Relaxed crystal structures

Sr5Bi2O2 (P4/mmm), relaxed in r2SCAN:
{"group": "P4/mmm", "cell": {"a": 5.086, "c": 10.073}, "sites": [["Sr", "1a", 0, 0, 0], ["Sr", "4i", 0, 0.5, 0.2793], ["Bi", "1c", 0.5, 0.5, 0], ["Bi", "1d", 0.5, 0.5, 0.5], ["O", "2g", 0, 0, 0.2399]]}

Sr5Bi2O2 (Ima2), relaxed in r2SCAN:
{"group": "Ima2", "cell": {"a": 21.218, "b": 7.218, "c": 7.144}, "sites": [["Bi", "8c", 0.1128, 0.0023, 0.5], ["O", "4a", 0, 0, 0.0056], ["O", "4b", 0.25, 0.9272, 0.9749], ["Sr", "8c", 0.9966, 0.2512, 0.255], ["Sr", "8c", 0.143, 0.0285, 0.0158], ["Sr", "4b", 0.25, 0.857, 0.6461]]}

PmAg3Te3 (R-3), relaxed in r2SCAN:
{"group": "R-3", "cell": {"a": 7.883, "c": 22.197}, "sites": [["Ag", "18f", 0.0031, 0.3603, 0.1282], ["Pm", "6c", 0, 0, 0.3341], ["Te", "18f", 0.0021, 0.3201, 0.924]]}
